Relaxed surfaces of BPrLi2O4 (I-42m)

Miller indices refer to the conventional cell with roughly a = 4.9 Å, c = 6.2 Å. A slab's termination, or an adsorbate's site, needn't be the most stable one. Unless it was free, the lattice is the bulk crystal's, which may come from another functional.

A (101) slab (6 B, 12 Li, 24 O and 6 Pr atoms), relaxed in r2SCAN with the first 18 atoms held:
48
Lattice="4.9948 0 0 0 7.9717 0 0 0 27.2384" pbc="T T F"
Li 0 2.067 11.673
Li 2.497 6.053 11.673
O 3.369 0.978 11.915
O 0.871 4.964 11.915
Pr 2.497 3.277 12.646
Pr 0 7.263 12.646
O 0.871 1.59 13.377
O 3.369 5.576 13.377
Li 2.497 0.502 13.619
Li 0 4.488 13.619
O 4.124 2.926 14.45
O 1.626 6.912 14.45
B 0 1.712 14.592
B 2.497 5.698 14.592
O 4.124 0.499 14.734
O 1.626 4.485 14.734
Li 2.497 2.923 15.566
Li 0 6.909 15.566
Li 2.448 1.38 8.039
O 2.923 3.145 7.974
O 0.976 0.23 8.103
Pr 0.002 2.602 8.677
Pr 2.354 6.535 8.803
O 3.419 0.723 9.513
O 0.906 4.782 9.489
Li 2.472 3.545 9.72
Li 4.994 7.743 9.72
O 1.609 2.043 10.602
O 4.121 6.084 10.552
B 2.513 0.868 10.708
B 0 4.88 10.685
O 4.136 3.646 10.782
O 1.657 7.582 10.841
O 0.899 1.873 15.784
O 3.385 5.8 15.82
Pr 0 4.061 16.508
Pr 2.442 0.125 16.569
O 0.909 6.346 17.304
O 3.365 2.448 17.38
Li 2.503 5.365 17.948
B 4.759 6.456 18.108
Li 4.794 1.294 18.242
B 2.2 2.513 18.174
O 4.078 7.615 18.162
O 1.617 3.751 18.359
O 1.607 1.376 18.572
O 4.266 5.292 18.656
Li 0.383 4.248 19.57

A (102) slab (8 B, 16 Li, 32 O and 8 Pr atoms), relaxed in r2SCAN:
64
Lattice="4.9948 0 0 0 11.764 0 0 0 25.3277" pbc="T T F"
Li 4.806 0.294 7.923
O 4.257 1.993 7.976
Li 4.775 6.061 7.987
O 3.376 10.935 7.989
Pr 4.849 9.237 8.175
O 4.179 4.369 8.32
O 3.478 7.448 8.251
B 4.807 3.161 8.409
Li 2.325 4.496 8.561
O 1.464 6.097 8.982
O 1.012 3.096 9.14
B 2.459 7.134 9.311
Pr 2.556 1.199 9.412
Li 2.446 10.08 9.382
O 0.851 11.2 9.454
O 1.673 8.387 9.645
O 4.194 9.613 10.428
O 3.298 6.725 10.541
Li 0.029 7.797 10.592
Li 0.06 1.927 10.724
Pr 0.034 4.953 10.683
B 0.035 10.848 10.691
O 3.512 3.022 10.889
O 4.126 0.222 11.004
O 1.666 1.616 11.718
O 0.943 10.557 11.834
B 2.558 2.795 12.017
Li 2.523 5.736 12.021
Pr 2.523 8.665 11.963
O 0.859 6.873 12.075
Li 2.534 11.637 12.069
O 1.689 3.994 12.259
O 4.186 5.369 13.069
O 3.356 2.49 13.253
Li 0.025 3.627 13.307
B 0.06 6.568 13.311
Li 0.037 9.491 13.259
Pr 0.025 0.698 13.365
O 3.44 10.57 13.494
O 4.163 7.747 13.61
O 1.629 9.142 14.324
O 1.014 6.341 14.439
Pr 2.531 4.41 14.644
Li 2.558 7.436 14.603
B 2.532 10.279 14.637
Li 2.526 1.566 14.736
O 0.801 2.639 14.786
O 1.697 11.514 14.9
O 4.171 0.976 15.682
Pr 0.059 8.164 15.915
O 3.349 9.927 15.874
Li 4.943 11.047 15.946
B 4.957 2.229 16.017
O 3.509 6.267 16.188
O 3.961 3.266 16.346
Li 4.822 4.867 16.767
B 2.309 6.203 16.919
O 1.682 4.994 17.008
O 0.98 1.915 17.077
Pr 2.351 0.126 17.152
Li 2.277 3.302 17.341
O 0.879 10.192 17.339
O 1.76 7.37 17.352
Li 2.308 9.069 17.405

A (101) slab (3 B, 6 Li, 12 O and 3 Pr atoms), relaxed in r2SCAN with the first 10 atoms held:
24
Lattice="4.7036 0 0 2.0516 4.2326 0 0 0 26.9957" pbc="T T F"
Li 5.004 3.135 11.43
O 2.086 2.335 11.673
Pr 0.6 0.376 12.403
O 4.945 4.126 13.134
Li 2.952 1.85 13.377
O 4.738 1.941 14.208
B 5.304 3.323 14.35
O 2.091 3.23 14.492
Li 0.901 0.564 15.323
O 4.738 3.997 15.566
O 4.362 0.639 7.871
Pr 4.718 2.773 8.442
O 2.29 2.422 9.287
Li 0.338 0.095 9.494
O 2.085 0.234 10.402
B 2.648 1.614 10.447
O 4.153 1.543 10.663
Pr 3.289 2.041 16.164
O 0.836 1.557 17.1
Li 5.649 3.5 17.583
B 1.399 0.555 17.891
O 2.804 3.584 18.026
O 2.666 0.737 18.376
Li 3.033 2.261 19.291

A (301) slab (14 B, 28 Li, 56 O and 14 Pr atoms), relaxed in r2SCAN with the first 38 atoms held:
112
Lattice="9.9661 0 0 -2.5033 9.6709 0 0 0 26.8174" pbc="T T F"
Li 6.636 1.718 11.398
Li 5.384 6.553 11.398
B 7.463 4.511 11.8
B 6.211 9.347 11.8
Li -0.425 2.47 12.203
Li -1.677 7.305 12.203
O 4.193 0.186 12.345
O 2.942 5.021 12.345
O 7.476 0.255 12.42
O 6.225 5.091 12.42
Pr 1.653 0.428 12.605
Pr 0.401 5.263 12.605
O 5.359 2.287 12.789
O 4.108 7.123 12.789
O 8.264 3.819 12.864
O 7.012 8.654 12.864
Li 2.48 3.222 13.007
Li 1.228 8.057 13.007
B 4.558 1.18 13.409
B 3.306 6.015 13.409
Li 5.384 3.974 13.811
Li 4.133 8.809 13.811
O 0.037 1.689 13.954
O 3.32 1.759 14.028
O -1.215 6.525 13.954
O 2.068 6.595 14.028
Pr 7.463 1.932 14.213
Pr 6.211 6.767 14.213
O 1.203 3.791 14.397
O -0.049 8.626 14.397
O 5.359 0.487 14.472
O 4.108 5.323 14.472
Li 8.289 4.725 14.615
Li 7.038 9.561 14.615
B 0.401 2.684 15.017
B -0.85 7.519 15.017
Li 2.48 0.642 15.419
Li 1.228 5.477 15.419
Li 6.935 3.948 7.392
Li 6.164 8.419 7.361
O 5.595 6.771 7.742
O 6.595 2.225 7.902
Li 2.882 3.256 8.148
O 8.528 4.507 8.2
O -2.276 8.899 8.157
O 4.186 1.951 8.258
Li 1.913 7.44 8.457
B 5.511 1.778 8.615
Pr 2.079 0.373 8.693
O 1.118 2.462 8.796
B 4.808 6.469 8.814
Li 0.434 4.922 9
Pr 7.801 6.484 9.141
O 0.245 6.811 9.095
O 3.568 7.009 9.113
Pr 8.635 2.519 9.317
O 1.356 8.869 9.607
O 2.518 4.191 9.663
O 5.369 5.598 9.745
O 5.758 1.231 9.894
Li 7.247 9.103 9.954
B 1.654 3.089 10.104
B 0.486 7.762 10.2
Li 2.504 5.813 10.518
Li 3.998 0.885 10.634
O -0.809 8.428 10.654
O 7.121 3.485 10.793
O 5.831 8.344 10.759
O 2.475 2.058 10.868
O 0.492 3.552 10.859
Pr 4.63 3.726 10.919
Pr 3.408 8.615 10.941
O 9.499 0.797 11.167
O 8.255 5.643 11.258
O 1.231 7.15 11.297
O 5.878 3.183 15.576
O -0.83 3.298 15.584
O 4.594 7.988 15.63
O -2.091 8.118 15.607
Pr 3.243 3.398 15.841
Pr 2.004 8.278 15.859
O 8.277 0.435 16.028
O 1.201 1.942 16.043
O 6.927 5.346 16.141
O -0.042 6.809 16.078
Li 4.008 6.171 16.235
Li 5.398 1.388 16.287
B 6.191 4.14 16.626
B 4.914 9.062 16.608
Li 8.186 6.663 16.664
O 1.854 4.83 17.025
O 4.861 4.673 17.23
O 0.327 9.449 17.213
O 3.701 9.669 17.167
Pr 0.289 0.245 17.464
O 3.962 1.844 17.574
Li 7.622 1.734 17.743
Pr -0.652 4.231 17.728
O 6.885 3.548 17.799
O 2.833 6.867 17.782
O 5.662 8.423 17.851
B 3.024 0.922 18.001
B 1.922 5.826 17.996
Li 5.101 3.074 18.302
Li -0.069 7.226 18.32
Pr 6.08 6.259 18.408
Li 3.718 8.394 18.422
O 8.214 6.416 18.493
O 9.362 2.104 18.644
O 2.152 1.104 19.025
O 0.986 5.789 18.965
Li 0.89 2.135 19.679

A (213) slab (14 B, 28 Li, 56 O and 14 Pr atoms), relaxed in r2SCAN with the first 44 atoms held:
112
Lattice="9.4072 0 0 -2.0516 10.8494 0 0 0 26.1907" pbc="T T F"
O 3.818 3.612 11.213
O 8.522 3.612 11.213
Li 0.901 6.678 11.197
Li 5.604 6.678 11.197
O 1.761 4.917 11.41
O 6.465 4.917 11.41
O 0.96 1.316 11.481
O 5.663 1.316 11.481
B 3.253 4.954 11.577
B 7.956 4.954 11.577
Li 0.901 3.229 11.956
Li 5.604 3.229 11.956
O 1.767 9.969 12.202
O 6.47 9.969 12.202
Pr 3.253 1.504 12.336
Pr 7.956 1.504 12.336
O 1.767 7.563 12.732
O 6.47 7.563 12.732
Li -1.151 10.629 12.716
Li 3.553 10.629 12.716
O -0.29 8.868 12.929
O 4.414 8.868 12.929
O 3.612 5.267 13
O 8.315 5.267 13
B 1.201 8.905 13.095
B 5.905 8.905 13.095
Li -1.151 7.18 13.475
Li 3.553 7.18 13.475
O 1.767 3.071 13.721
O 6.47 3.071 13.721
Pr 1.201 5.455 13.855
Pr 5.905 5.455 13.855
Li 3.553 3.731 14.234
Li 8.256 3.731 14.234
O 1.767 0.664 14.251
O 6.47 0.664 14.251
O -0.29 1.969 14.448
O 4.414 1.969 14.448
O 1.56 9.218 14.518
O 6.264 9.218 14.518
B 1.201 2.006 14.614
B 5.905 2.006 14.614
Li 3.553 0.281 14.994
Li 8.256 0.281 14.994
Li 2.79 6.224 7.884
Pr 7.926 1.821 8.157
O 2.808 4.137 8.223
O 1.018 6.482 8.197
Li 3.442 9.583 8.155
Li -0.904 9.662 8.177
O 7.952 4.008 8.316
O 3.849 7.847 8.32
Li 7.595 6.08 8.365
O 5.723 6.34 8.352
O -0.9 7.894 8.383
B 0.376 7.528 8.757
B 5.09 7.455 8.796
Li 2.675 2.127 8.851
O 0.807 1.956 9.008
O 5.961 2.189 9.242
Pr 4.761 4.317 9.196
Pr 0.713 4.4 9.312
O 3.762 10.548 9.622
O -0.923 10.48 9.745
O 0.948 8.233 9.846
O 3.841 1.082 9.866
O 5.607 8.188 9.891
Li 7.197 3.688 10.028
O 8.452 0.804 10.055
B 0.537 0.921 10.095
B 5.279 1.045 10.054
Li 0.911 10.306 10.182
Li 5.488 10.119 10.332
O -0.861 6.022 10.678
O 3.814 6.039 10.711
Pr -1.512 8.4 10.827
Pr 3.179 8.393 10.818
O 4.495 7.054 15.142
O -0.441 7.051 15.243
Pr -0.93 9.413 15.297
Pr 3.883 9.363 15.28
O -0.184 4.672 15.745
O 4.353 4.728 15.755
O 2.37 6.116 15.913
Li 1.327 7.694 15.876
O 1.684 2.238 16.014
O 6.242 2.184 16.03
B 3.852 6.094 16.055
B -0.787 5.971 16.215
O 7.144 5.658 16.281
Li 6.097 7.277 16.428
Li 1.343 3.903 16.502
O 8.996 0.154 16.824
O 4.332 0.149 16.896
Pr 4.011 2.76 16.991
Pr 7.769 3.361 17.135
Li 1.267 0.827 17.16
B 6.328 9.851 17.245
Li 6.114 0.643 17.255
O 7.008 8.664 17.311
B 1.602 9.849 17.298
O 2.305 8.657 17.415
O 0.233 9.852 17.404
O 4.95 9.861 17.419
Li 5.596 5.245 17.542
O -0.201 6.341 17.546
O 4.227 6.522 17.47
Li -0.787 8.127 17.964
Li 4.095 8.334 18.012
O 2.278 3.959 18.139
O 5.897 3.577 18.277
Pr 1.997 6.082 18.25

A (310) slab (14 B, 28 Li, 56 O and 14 Pr atoms), relaxed in r2SCAN:
112
Lattice="6.2128 0 0 0 15.795 0 0 0 26.6165" pbc="T T F"
Li 1.018 0.99 7.452
O 4.212 13.394 7.911
O 5.602 0.643 8.036
Li 3.965 1.544 8.031
O 0.455 6.006 8.075
Li 4.944 7.274 8.393
O 3.014 7.453 8.374
Li 1.051 7.768 8.619
O 2.19 1.194 8.84
Pr 2.74 5.252 8.77
Pr 6.193 12.352 8.761
B 3.365 12.785 8.78
Li 4.669 15.071 8.891
B 6.143 5.113 8.965
O 5.567 8.865 9.059
O 2.156 13.375 9.174
O 0.634 3.97 9.304
Li 1.745 15.236 9.347
O 3.775 11.632 9.439
O 3.908 2.782 9.495
O 1.028 10.53 9.631
O 5.014 5.458 9.673
Pr 3.325 9.18 9.921
B 3.029 1.703 10.032
Pr 6.139 1.701 10.003
B 0.151 9.412 10.162
O 3.87 0.512 10.512
O 5.422 13.62 10.506
O 1.027 8.338 10.698
Li 4.487 4.015 10.916
O 2.235 5.673 10.898
Li 1.921 11.637 10.89
O 0.903 15.326 11.018
O 2.191 2.201 11.145
Li 1.417 3.955 11.099
Li 4.671 11.674 11.089
O 5.491 9.972 11.258
O 3.875 7.492 11.506
B 0.113 14.199 11.586
Pr 3.182 14.253 11.665
Pr 6.167 6.445 11.781
B 3.094 6.322 11.967
O 1.018 13.087 12.058
O 5.253 2.685 12.153
O 2.385 10.448 12.236
Li 1.461 0.815 12.381
Li 4.722 0.841 12.409
Li 1.862 8.637 12.415
O 4.001 5.259 12.459
Li 4.687 8.805 12.582
O 4.072 12.148 12.722
O 5.46 14.719 12.699
O 0.75 4.296 12.85
O 2.191 6.805 13.047
Pr 3.061 3.159 13.308
B 6.108 3.159 13.308
Pr 0.229 11.057 13.308
B 3.221 11.057 13.308
O 2.191 15.308 13.569
O 0.75 2.022 13.767
O 5.46 7.394 13.918
O 4.072 9.965 13.895
Li 4.687 13.308 14.035
O 4.001 1.059 14.158
Li 1.461 5.503 14.235
Li 4.722 5.477 14.208
Li 1.862 13.476 14.202
O 2.385 11.665 14.38
O 5.253 3.633 14.464
O 1.018 9.026 14.558
B 3.094 15.791 14.65
Pr 6.167 15.668 14.836
B 0.113 7.914 15.03
Pr 3.182 7.86 14.951
O 3.875 14.621 15.111
O 5.491 12.141 15.359
Li 1.417 2.363 15.518
O 2.191 4.117 15.471
Li 4.671 10.44 15.527
O 0.903 6.787 15.598
O 2.235 0.645 15.718
Li 4.487 2.303 15.7
Li 1.921 10.476 15.726
O 1.027 13.775 15.919
O 3.87 5.806 16.104
O 5.422 8.493 16.111
B 0.151 12.701 16.454
B 3.029 4.615 16.585
Pr 6.139 4.617 16.613
Pr 3.325 12.933 16.696
O 5.014 0.86 16.944
O 1.028 11.583 16.985
O 3.908 3.536 17.121
O 3.775 10.481 17.177
O 0.634 2.348 17.313
Li 1.745 6.877 17.27
O 2.156 8.738 17.442
O 5.567 13.249 17.558
B 6.143 1.205 17.651
Li 4.669 7.042 17.726
Pr 2.74 1.066 17.846
O 2.19 5.125 17.777
B 3.365 9.328 17.836
Pr 6.193 9.761 17.856
Li 1.051 14.345 17.998
O 3.014 14.66 18.242
Li 4.944 14.839 18.223
O 0.455 0.312 18.541
Li 3.965 4.774 18.586
O 5.602 5.675 18.581
O 4.212 8.719 18.705
Li 1.018 5.328 19.165
